Relaxed structures from a DFT study of a regular O atom near the interface of amorphous HfO2 on amorphous InGaZn4O7

They can include metastable forms and reference structures, such as a clean host or a free molecule. Learned potentials proposed many of the starting structures, and made any amorphous part.

A reaction's end (Ga11HHf40In11O157Zn44, charge +1), relaxed in r2SCAN:
264
Lattice="11 0 0 0 11 0 0 0 26.5684" pbc="T T T"
O 4.384 8.601 0.158
O 10.959 7.089 0.536
O 2.948 6.461 0.668
In 1.475 2.483 0.838
O 6.777 8.949 0.917
O 9.73 9.463 0.883
Zn 0.175 10.75 1.047
Zn 7.316 7.081 1.072
O 6.167 5.524 1.322
Zn 5.914 1.766 1.404
O 1.288 4.444 1.48
Zn 2.847 8.343 1.453
O 5.167 10.956 1.536
O 1.844 9.929 1.594
In 8.003 10.492 1.564
O 10.861 1.543 2.026
Zn 4.423 6.011 1.97
Zn 10.186 7.888 2.147
Zn 3.33 0.035 2.172
O 7.802 1.404 2.336
O 2.633 1.84 2.475
Zn 5.524 9.131 2.488
O 5.427 3.192 2.594
O 8.906 4.095 2.662
Zn 6.93 4.343 2.686
O 8.44 7.203 2.745
Ga 9.303 2.331 2.766
O 4.237 7.786 2.896
Zn 1.496 5.156 3.209
O 3.459 5.395 3.612
O 0.132 6.507 3.62
O 7.072 9.932 3.578
Zn 0.992 1.816 3.69
In 3.755 3.188 3.73
O 10.207 9.165 3.965
O 4.022 10.582 4.035
In 9.067 5.669 4.096
Zn 8.152 8.537 4.29
Zn 5.83 0.244 4.355
O 9.963 1.865 4.519
O 1.746 3.478 4.475
O 7.109 4.872 4.616
Ga 3.625 7.029 4.617
O 2.192 8.361 4.601
Ga 0.405 7.95 4.745
Zn 10.132 10.925 4.72
O 5.06 2.044 5.041
O 1.296 0.314 5.129
Ga 2.761 10.034 5.177
Zn 6.377 3.364 5.471
O 8.281 7.193 5.651
O 5.068 7.385 5.713
O 10.065 4.966 5.837
Zn 1.075 4.736 5.895
Zn 9.576 3.087 6.079
Zn 6.534 6.136 6.082
O 2.44 6.102 6.231
O 9.235 10.695 6.45
O 6.109 10.833 6.364
Ga 1.321 1.515 6.562
O 0.124 7.826 6.555
Zn 5.415 8.981 6.737
Zn 4.744 1.283 6.774
O 7.791 2.46 6.763
O 0.5 3.082 6.925
O 5.361 4.504 6.871
O 3.331 9.499 6.9
Ga 7.701 0.558 7.02
H 10.227 0.488 7.269
In 9.45 6.543 7.317
O 2.904 1.152 7.395
Zn 3.734 5.313 7.484
Zn 2.035 7.683 7.515
Zn 10.408 9.393 7.492
O 0.138 0.552 7.729
O 7.623 5.546 7.967
In 6.591 3.677 8.422
O 6.365 8.368 8.36
O 5.263 2.017 8.504
Ga 2.686 10.484 8.452
Zn 0.68 3.934 8.732
O 10.679 5.578 8.728
O 1.276 9.238 8.657
O 7.678 0.31 8.821
O 3.45 6.964 8.843
O 9.404 8.347 8.803
O 2.641 4.178 8.874
Zn 3.367 2.401 9.209
Zn 4.661 8.37 9.465
Ga 0.282 1.018 9.566
In 6.76 6.489 9.616
O 4.178 10.253 9.604
Zn 5.724 0.573 9.696
O 2.075 0.801 9.814
In 7.72 9.367 9.828
O 10.722 2.687 9.868
O 5.34 4.937 10.005
O 7.368 3.176 10.419
In 3.281 5.553 10.449
In 10.965 8.982 10.383
O 10.114 10.917 10.374
Zn 8.222 1.398 10.49
Ga 10.297 5.962 10.46
O 8.447 6.168 10.884
O 6.071 8.026 10.87
O 4.108 2.109 11.031
O 0.612 7.128 11.012
O 6.898 0.001 11.146
Zn 5.576 3.412 11.368
In 3.334 0.002 11.547
O 8.969 8.905 11.521
Zn 8.418 4.326 11.656
O 10.417 4.621 11.745
Zn 10.761 2.711 11.838
O 1.581 9.799 11.873
O 2.296 4.606 12.066
O 3.73 6.915 12.083
Zn 2.092 7.972 12.185
O 9.085 1.64 12.308
Zn 9.409 10.676 12.265
Zn 2.759 2.683 12.397
Zn 8.315 7.421 12.572
Ga 5.179 7.967 12.601
O 4.708 9.755 12.592
O 1.027 1.831 12.961
Zn 6.367 10.802 12.993
Zn 0.56 5.481 13.098
O 5.14 4.038 13.165
O 6.565 7.036 13.421
O 3.708 0.959 13.452
O 8.176 4.127 13.567
Zn 3.478 5.133 13.615
Zn 1.04 10.894 13.712
O 6.541 1.642 13.801
O 1.397 7.139 13.77
Ga 8.27 2.301 13.896
O 9.568 6.681 13.886
O 10.219 9.992 13.876
Zn 6.475 5.101 13.994
O 7.18 9.591 14.286
O 2.949 3.222 14.389
Zn 10.755 8.145 14.354
O 10.927 4.274 14.629
Zn 4.074 10.276 14.614
Hf 4.802 2.255 14.69
O 4.531 8.216 14.709
O 2.181 9.727 14.859
Hf 1.14 2.708 14.996
O 9.331 1.534 15.187
Hf 9.28 5.271 15.35
O 3.104 5.766 15.432
Hf 2.589 7.724 15.424
Hf 8.755 10.331 15.385
Hf 6.519 7.854 15.54
O 0.999 0.867 15.602
O 7.268 5.902 15.62
O 4.758 0.693 16.014
O 5.103 3.781 16.034
O 8.481 8.349 16.119
O 8.197 3.758 16.221
O 0.659 7.928 16.161
O 7.536 0.47 16.539
O 10.271 9.994 16.619
O 1.834 3.329 16.81
Hf 1.326 10.285 16.877
O 5.372 6.574 17.013
O 5.88 9.109 17.014
Hf 3.386 4.655 17.129
O 9.817 6.024 17.129
Hf 8.733 2.073 17.231
O 2.917 8.795 17.176
Hf 6.602 4.716 17.381
Hf 10.116 8.027 17.479
Hf 5.845 0.077 17.669
O 1.952 0.709 18.087
O 10.244 3.514 18.067
Hf 4.473 7.928 18.195
O 10.158 1.026 18.293
O 7.241 2.867 18.331
O 2.97 6.245 18.32
Hf 0.906 2.311 18.519
O 4.884 4.272 18.499
O 0.354 9.384 18.644
O 7.679 5.813 18.74
O 8.759 8.662 18.922
O 7.493 0.289 19.004
O 4.731 9.883 18.97
O 5.09 1.491 19.209
O 2.31 3.807 19.221
Hf 9.559 5.109 19.19
O 0.27 6.831 19.312
Hf 9.355 10.604 19.568
O 5.627 7.414 19.835
Hf 4.182 3.229 20.088
Hf 1.83 5.67 20.095
Hf 7.199 1.982 20.319
Hf 7.655 7.687 20.298
O 8.639 3.631 20.386
Hf 1.067 8.772 20.385
O 0.62 1.994 20.517
O 2.739 7.563 20.635
O 2.388 10.312 20.563
Hf 4.348 10.967 20.561
O 10.936 4.666 20.743
O 8.975 1.114 20.85
O 8.967 6.395 20.941
O 5.891 3.409 21.112
O 10.867 10.337 21.053
O 3.325 1.669 21.18
O 3.571 4.997 21.197
O 8.337 9.509 21.288
O 6.155 0.511 21.436
Hf 10.002 2.733 21.572
Hf 4.68 7.361 21.674
Hf 1.575 0.717 21.836
O 4.697 9.431 21.892
O 10.946 7.97 22.062
O 6.698 7.973 22.165
O 1.398 5.922 22.317
Hf 10.207 5.884 22.473
O 7.848 2.516 22.678
O 5.737 5.87 22.658
Hf 6.575 10.026 22.719
Hf 9.871 9.854 22.843
O 10.832 1.136 22.951
O 1.723 3.235 22.951
Hf 6.535 4.051 22.976
O 1.627 9.706 22.994
Hf 2.947 4.66 23.143
O 10.294 3.925 23.212
O 8.267 5.466 23.444
O 3.564 7.272 23.37
Hf 1.535 7.695 23.456
O 4.616 3.463 23.634
O 8.269 10.863 23.572
O 2.369 0.978 23.776
O 8.831 8.241 23.776
Hf 7.097 7.057 24.09
O 5.711 0.574 24.24
Hf 0.526 2.459 24.485
O 10.959 6.699 24.472
O 6.037 8.87 24.516
Hf 7.752 1.494 24.652
O 10.771 9.659 24.735
Hf 4.054 1.866 24.852
Zn 9.125 4.13 24.904
O 2.462 5.658 24.866
O 7.169 3.559 24.98
Hf 1.831 10.416 24.979
O 9.536 2.075 25.117
O 5.592 6.104 25.271
O 2.142 8.404 25.283
Hf 3.904 7.152 25.477
O 2.382 2.9 25.578
Hf 9.852 8.07 25.625
O 10.97 4.088 25.746
O 3.646 0.007 25.779
O 8.189 6.977 25.904
O 0.817 0.853 26.057
Hf 5.544 10.167 26.063
O 7.262 0.39 26.331
Zn 5.888 4.382 26.263
O 5.085 2.59 26.388
Hf 1.094 5.61 26.402

A reaction's end (Ga11HHf40In11O157Zn44, charge +1), relaxed in r2SCAN:
264
Lattice="11 0 0 0 11 0 0 0 26.5684" pbc="T T T"
O 4.387 8.608 0.156
O 10.957 7.095 0.537
O 2.947 6.473 0.664
In 1.468 2.495 0.84
O 6.779 8.96 0.918
O 9.728 9.47 0.886
Zn 0.172 10.758 1.042
Zn 7.314 7.09 1.071
O 6.163 5.534 1.314
Zn 5.91 1.779 1.409
Zn 2.848 8.354 1.448
O 1.29 4.458 1.478
O 5.163 10.968 1.539
O 1.842 9.938 1.585
In 8.002 10.506 1.56
O 10.859 1.55 2.027
Zn 4.421 6.024 1.961
Zn 10.177 7.886 2.149
Zn 3.322 0.047 2.171
O 7.803 1.419 2.325
O 2.625 1.851 2.479
Zn 5.525 9.145 2.483
O 5.426 3.207 2.599
O 8.902 4.115 2.663
Zn 6.926 4.365 2.686
O 8.429 7.205 2.747
Ga 9.302 2.353 2.752
O 4.244 7.799 2.889
Zn 1.481 5.176 3.21
O 3.457 5.414 3.605
O 0.115 6.522 3.628
O 7.066 9.951 3.585
Zn 0.99 1.845 3.708
In 3.739 3.212 3.718
O 10.194 9.166 3.961
O 3.999 10.59 4.036
In 9.065 5.676 4.113
Zn 8.13 8.535 4.28
Zn 5.801 0.253 4.35
O 1.725 3.521 4.449
O 9.959 1.883 4.504
O 7.096 4.9 4.613
Ga 3.634 7.039 4.604
O 2.189 8.351 4.588
Zn 10.13 10.944 4.616
Ga 0.399 7.96 4.755
O 5.033 2.064 5.034
O 1.265 0.29 5.107
Ga 2.743 10.026 5.174
Zn 6.34 3.398 5.456
O 8.29 7.205 5.65
O 5.064 7.396 5.716
Zn 1.063 4.699 5.915
O 10.064 4.968 5.859
Zn 9.561 3.084 6.087
Zn 6.539 6.154 6.101
O 2.425 6.079 6.247
O 9.077 10.798 6.325
O 6.026 10.851 6.367
Ga 1.214 1.384 6.625
O 0.148 7.859 6.569
Zn 4.663 1.321 6.757
O 7.744 2.515 6.762
Zn 5.389 8.985 6.756
H 9.763 0.231 6.912
O 0.461 3.004 6.925
O 5.352 4.514 6.873
O 3.29 9.48 6.906
Ga 7.559 0.645 7.03
In 9.459 6.586 7.328
O 2.858 1.129 7.41
Zn 3.718 5.284 7.487
Zn 2.092 7.654 7.525
Zn 10.662 9.405 7.645
O 0.094 0.353 7.718
O 7.615 5.573 7.963
In 6.573 3.693 8.427
O 6.375 8.388 8.364
O 5.254 2.012 8.489
Ga 2.69 10.47 8.484
Zn 0.651 3.897 8.719
O 10.679 5.565 8.722
O 7.692 0.332 8.806
O 9.447 8.377 8.79
O 1.381 9.139 8.793
O 2.619 4.157 8.877
O 3.498 6.936 8.852
Zn 3.339 2.377 9.216
Ga 0.249 0.953 9.491
Zn 4.673 8.373 9.482
In 6.761 6.488 9.629
O 4.192 10.255 9.617
Zn 5.715 0.599 9.727
O 2.052 0.781 9.839
O 10.689 2.624 9.829
In 7.751 9.381 9.802
O 5.346 4.922 10.011
O 7.367 3.168 10.412
In 3.287 5.531 10.45
O 10.115 10.885 10.401
Zn 8.246 1.405 10.472
Ga 10.3 5.928 10.457
In 10.975 8.959 10.478
O 8.454 6.147 10.885
O 6.077 8.018 10.879
O 4.121 2.087 11.023
O 0.601 7.084 11.063
O 6.919 10.995 11.137
Zn 5.582 3.4 11.374
O 8.956 8.884 11.526
In 3.32 10.985 11.556
Zn 8.424 4.301 11.658
O 10.423 4.572 11.726
Zn 10.779 2.658 11.799
O 1.583 9.766 11.914
O 2.302 4.586 12.062
O 3.743 6.886 12.097
Zn 2.115 7.942 12.209
O 9.083 1.633 12.306
Zn 9.372 10.667 12.274
Zn 2.768 2.667 12.398
Zn 8.311 7.398 12.572
Ga 5.184 7.956 12.606
O 4.708 9.744 12.59
O 1.034 1.814 12.959
Zn 6.367 10.793 12.982
Zn 0.549 5.468 13.083
O 5.141 4.025 13.166
O 6.565 7.024 13.429
O 3.715 0.95 13.451
O 8.177 4.119 13.569
Zn 3.479 5.126 13.613
Zn 1.03 10.88 13.722
O 6.543 1.631 13.798
O 1.4 7.117 13.787
Ga 8.272 2.293 13.896
O 9.575 6.664 13.881
O 10.211 9.977 13.873
Zn 6.475 5.088 14
O 7.176 9.586 14.284
O 2.953 3.212 14.39
Zn 10.756 8.13 14.357
O 10.928 4.264 14.627
Zn 4.075 10.267 14.618
Hf 4.806 2.247 14.69
O 4.529 8.209 14.713
O 2.183 9.717 14.87
Hf 1.14 2.698 14.989
O 9.331 1.524 15.188
Hf 9.283 5.259 15.35
O 3.113 5.756 15.434
Hf 2.59 7.713 15.436
Hf 8.751 10.323 15.385
Hf 6.518 7.844 15.544
O 0.997 0.859 15.602
O 7.271 5.894 15.624
O 4.758 0.687 16.015
O 5.107 3.773 16.035
O 8.479 8.341 16.118
O 8.199 3.748 16.222
O 0.659 7.925 16.168
O 7.533 0.465 16.537
O 10.268 9.988 16.619
O 1.833 3.32 16.807
Hf 1.324 10.28 16.879
O 5.377 6.574 17.014
O 5.88 9.106 17.015
Hf 3.386 4.643 17.127
O 9.819 6.018 17.128
Hf 8.732 2.064 17.234
O 2.916 8.79 17.187
Hf 6.605 4.712 17.383
Hf 10.114 8.023 17.481
Hf 5.845 0.074 17.669
O 1.953 0.704 18.087
O 10.244 3.509 18.07
Hf 4.474 7.925 18.199
O 10.162 1.021 18.291
O 7.245 2.868 18.335
O 2.969 6.238 18.312
Hf 0.908 2.307 18.516
O 4.886 4.27 18.499
O 0.348 9.384 18.647
O 7.683 5.812 18.741
O 8.755 8.663 18.92
O 7.498 0.294 19
O 4.737 9.879 18.974
O 5.09 1.49 19.208
O 2.313 3.804 19.216
Hf 9.562 5.106 19.189
O 0.27 6.83 19.31
Hf 9.358 10.603 19.568
O 5.631 7.411 19.836
Hf 4.184 3.228 20.089
Hf 1.833 5.67 20.088
Hf 7.202 1.983 20.321
Hf 7.657 7.685 20.298
O 8.641 3.633 20.39
Hf 1.069 8.772 20.385
O 0.624 1.994 20.516
O 2.746 7.564 20.622
O 2.39 10.312 20.563
Hf 4.35 10.968 20.561
O 10.94 4.665 20.742
O 8.979 1.115 20.85
O 8.971 6.396 20.941
O 5.892 3.41 21.112
O 10.87 10.339 21.053
O 3.327 1.669 21.183
O 3.57 4.997 21.193
O 8.34 9.511 21.288
O 6.158 0.511 21.434
Hf 10.007 2.735 21.57
Hf 4.681 7.365 21.672
Hf 1.577 0.717 21.837
O 4.698 9.434 21.893
O 10.948 7.974 22.062
O 6.7 7.976 22.165
O 1.4 5.929 22.315
Hf 10.211 5.885 22.471
O 7.846 2.518 22.677
O 5.737 5.873 22.655
Hf 6.578 10.028 22.719
Hf 9.873 9.858 22.843
O 10.834 1.14 22.951
O 1.726 3.243 22.953
Hf 6.536 4.055 22.974
O 1.63 9.71 22.996
Hf 2.95 4.667 23.141
O 10.294 3.928 23.21
O 8.268 5.47 23.443
O 3.563 7.277 23.367
Hf 1.534 7.699 23.458
O 4.617 3.469 23.634
O 8.27 10.867 23.57
O 2.368 0.985 23.778
O 8.831 8.247 23.776
Hf 7.098 7.061 24.089
O 5.71 0.58 24.24
Hf 0.528 2.464 24.485
O 10.959 6.703 24.474
O 6.037 8.875 24.515
Hf 7.753 1.5 24.649
O 10.772 9.663 24.735
Hf 4.053 1.873 24.852
Zn 9.126 4.134 24.903
O 2.463 5.666 24.864
O 7.169 3.564 24.978
Hf 1.832 10.422 24.982
O 9.537 2.081 25.116
O 5.592 6.109 25.266
O 2.143 8.41 25.284
Hf 3.906 7.16 25.474
O 2.382 2.905 25.582
Hf 9.851 8.076 25.626
O 10.971 4.093 25.746
O 3.647 0.014 25.779
O 8.187 6.984 25.904
O 0.816 0.86 26.057
Hf 5.545 10.176 26.06
O 7.262 0.394 26.327
Zn 5.888 4.388 26.259
O 5.085 2.597 26.389
Hf 1.094 5.619 26.4

A reaction's end (Ga11HHf40In11O157Zn44, charge +1), relaxed in HSE06:
264
Lattice="11 0 0 0 11 0 0 0 26.5684" pbc="T T T"
O 4.387 8.599 0.14
O 10.958 7.085 0.525
O 2.946 6.465 0.654
In 1.486 2.48 0.835
O 6.778 8.943 0.914
O 9.732 9.464 0.89
Zn 0.182 10.753 1.047
Zn 7.322 7.071 1.063
O 6.161 5.519 1.32
Zn 5.918 1.757 1.39
Zn 2.853 8.351 1.432
O 1.294 4.438 1.458
In 7.999 10.482 1.547
O 5.16 10.949 1.522
O 1.849 9.933 1.598
O 10.879 1.554 2.023
Zn 4.421 6.03 1.964
Zn 10.188 7.875 2.144
Zn 3.33 0.044 2.183
O 7.83 1.383 2.311
O 2.64 1.853 2.469
Zn 5.528 9.136 2.483
O 5.438 3.169 2.6
O 8.905 4.081 2.678
Zn 6.924 4.342 2.689
O 8.451 7.182 2.745
Ga 9.313 2.322 2.756
O 4.228 7.798 2.891
Zn 1.509 5.152 3.185
O 3.471 5.398 3.609
O 0.139 6.497 3.628
O 7.073 9.923 3.575
Zn 1.001 1.828 3.691
In 3.766 3.189 3.72
O 10.214 9.157 3.984
O 4.016 10.588 4.046
In 9.068 5.655 4.097
Zn 8.166 8.522 4.274
Zn 5.826 0.229 4.373
O 9.97 1.858 4.508
O 1.763 3.49 4.457
O 7.112 4.866 4.615
Ga 3.629 7.033 4.61
O 2.191 8.358 4.626
Zn 10.145 10.922 4.737
Ga 0.406 7.935 4.752
O 1.307 0.323 5.139
O 5.051 2.062 5.05
Ga 2.76 10.032 5.185
Zn 6.381 3.368 5.498
O 8.286 7.18 5.653
O 5.071 7.394 5.7
O 10.064 4.957 5.831
Zn 1.081 4.729 5.884
Zn 9.589 3.074 6.072
Zn 6.532 6.138 6.065
O 2.443 6.095 6.237
O 6.119 10.841 6.371
O 9.247 10.707 6.468
Ga 1.33 1.508 6.579
O 0.114 7.809 6.558
Zn 4.747 1.292 6.779
O 7.8 2.456 6.773
Zn 5.41 8.978 6.755
O 0.519 3.08 6.92
O 5.378 4.519 6.894
O 3.333 9.51 6.907
Ga 7.707 0.562 7.033
H 10.243 0.469 7.279
In 9.448 6.518 7.311
O 2.91 1.146 7.407
Zn 3.735 5.317 7.499
Zn 2.033 7.673 7.523
Zn 10.384 9.369 7.488
O 0.147 0.559 7.737
O 7.636 5.539 7.997
In 6.591 3.688 8.439
O 6.356 8.363 8.378
O 5.275 2.026 8.51
Ga 2.685 10.478 8.463
Zn 0.684 3.938 8.734
O 10.673 5.578 8.732
O 1.27 9.238 8.658
O 7.673 0.294 8.827
O 9.391 8.342 8.81
O 2.65 4.179 8.897
O 3.449 6.957 8.854
Zn 3.373 2.396 9.217
Zn 4.659 8.361 9.498
Ga 0.294 1.012 9.57
In 6.77 6.492 9.623
O 4.172 10.246 9.618
Zn 5.72 0.559 9.687
O 2.083 0.792 9.819
In 7.715 9.364 9.836
O 10.751 2.679 9.875
O 5.353 4.948 10.018
O 7.365 3.177 10.423
In 10.95 8.988 10.368
O 10.126 10.917 10.377
Zn 8.208 1.398 10.498
In 3.304 5.553 10.46
Ga 10.287 5.971 10.457
O 8.445 6.166 10.89
O 6.099 8.026 10.877
O 4.104 2.102 11.04
O 0.576 7.153 11.017
O 6.899 0 11.145
Zn 5.568 3.407 11.376
O 8.965 8.909 11.513
In 3.335 -0.001 11.558
Zn 8.428 4.325 11.655
O 10.425 4.628 11.735
Zn 10.759 2.713 11.84
O 1.582 9.821 11.882
O 3.727 6.981 12.01
O 2.326 4.626 12.081
Zn 2.071 7.981 12.176
O 9.083 1.644 12.31
Zn 9.416 10.673 12.261
Zn 2.76 2.691 12.406
Zn 8.315 7.424 12.572
Ga 5.177 7.977 12.594
O 4.711 9.762 12.599
O 1.028 1.848 12.97
Zn 6.362 10.812 12.992
Zn 0.532 5.498 13.112
O 5.14 4.041 13.178
O 6.556 7.047 13.426
O 3.718 0.961 13.454
O 8.177 4.128 13.567
Zn 3.467 5.096 13.658
Zn 1.036 10.896 13.719
O 6.541 1.648 13.806
O 1.4 7.149 13.771
Ga 8.265 2.305 13.893
O 9.573 6.679 13.892
O 10.208 9.999 13.881
Zn 6.485 5.108 13.991
O 7.179 9.603 14.293
O 2.947 3.208 14.407
Zn 10.752 8.151 14.363
O 10.918 4.276 14.639
Zn 4.067 10.278 14.625
Hf 4.803 2.253 14.698
O 4.521 8.211 14.71
O 2.178 9.733 14.878
Hf 1.129 2.706 14.999
O 9.311 1.542 15.192
Hf 9.274 5.278 15.366
Hf 2.583 7.728 15.427
Hf 8.749 10.338 15.393
O 3.087 5.768 15.453
Hf 6.516 7.861 15.538
O 0.983 0.87 15.602
O 7.268 5.911 15.623
O 4.765 0.696 16.017
O 5.091 3.784 16.043
O 8.482 8.355 16.116
O 8.188 3.771 16.231
O 0.655 7.938 16.166
O 7.538 0.473 16.553
O 10.265 9.997 16.619
O 1.818 3.329 16.811
Hf 1.317 10.287 16.879
O 5.379 6.58 17.013
O 5.876 9.113 17.01
Hf 3.373 4.647 17.145
O 9.818 6.033 17.145
Hf 8.728 2.083 17.234
O 2.913 8.788 17.181
Hf 6.59 4.72 17.382
Hf 10.11 8.04 17.48
Hf 5.847 0.079 17.673
O 1.939 0.716 18.081
O 10.236 3.512 18.06
Hf 4.479 7.933 18.19
O 10.145 1.033 18.297
O 7.235 2.865 18.331
O 2.978 6.244 18.33
Hf 0.897 2.313 18.518
O 4.878 4.266 18.501
O 0.339 9.397 18.642
O 7.671 5.81 18.745
O 8.754 8.664 18.922
O 7.487 0.286 19.012
O 4.734 9.883 18.967
O 5.088 1.486 19.212
O 2.314 3.809 19.204
Hf 9.538 5.095 19.197
O 0.302 6.865 19.338
Hf 9.352 10.606 19.57
O 5.628 7.425 19.837
Hf 4.177 3.224 20.089
Hf 1.838 5.676 20.093
Hf 7.192 1.975 20.32
Hf 7.656 7.686 20.296
O 8.638 3.622 20.382
Hf 1.06 8.761 20.377
O 0.618 1.995 20.516
O 2.739 7.561 20.65
O 2.388 10.305 20.562
Hf 4.346 10.963 20.558
O 10.933 4.669 20.728
O 8.97 1.111 20.85
O 8.974 6.394 20.928
O 10.865 10.329 21.05
O 5.886 3.403 21.108
O 3.319 1.66 21.17
O 3.561 4.98 21.192
O 8.34 9.505 21.287
O 6.147 0.506 21.434
Hf 9.999 2.723 21.57
Hf 4.684 7.373 21.674
Hf 1.571 0.708 21.828
O 4.701 9.433 21.894
O 10.947 7.97 22.062
O 6.701 7.974 22.161
O 1.395 5.92 22.313
Hf 10.213 5.879 22.458
O 7.839 2.514 22.671
O 5.737 5.874 22.652
Hf 6.578 10.027 22.718
Hf 9.871 9.845 22.839
O 10.837 1.142 22.942
O 1.726 3.243 22.967
Hf 6.533 4.055 22.966
O 1.621 9.707 22.989
Hf 2.949 4.666 23.139
O 10.291 3.926 23.194
O 8.266 5.47 23.428
O 3.56 7.257 23.363
Hf 1.534 7.695 23.447
O 4.614 3.469 23.63
O 8.271 10.861 23.566
O 2.367 0.977 23.765
O 8.831 8.246 23.777
Hf 7.101 7.059 24.086
O 5.718 0.575 24.236
Hf 0.529 2.458 24.482
O 10.962 6.703 24.463
O 6.044 8.873 24.504
Hf 7.75 1.493 24.641
O 10.777 9.652 24.729
Hf 4.053 1.866 24.843
Zn 9.126 4.123 24.884
O 2.463 5.659 24.863
O 7.168 3.559 24.962
Hf 1.833 10.419 24.965
O 9.533 2.081 25.102
O 5.593 6.112 25.263
O 2.149 8.407 25.265
Hf 3.901 7.151 25.467
O 2.385 2.887 25.583
Hf 9.856 8.068 25.617
O 10.975 4.089 25.728
O 3.652 0.005 25.753
O 8.196 6.975 25.894
O 0.823 0.852 26.05
Hf 5.546 10.165 26.056
Zn 5.888 4.383 26.249
O 7.263 0.383 26.321
O 5.091 2.587 26.373
Hf 1.093 5.607 26.389
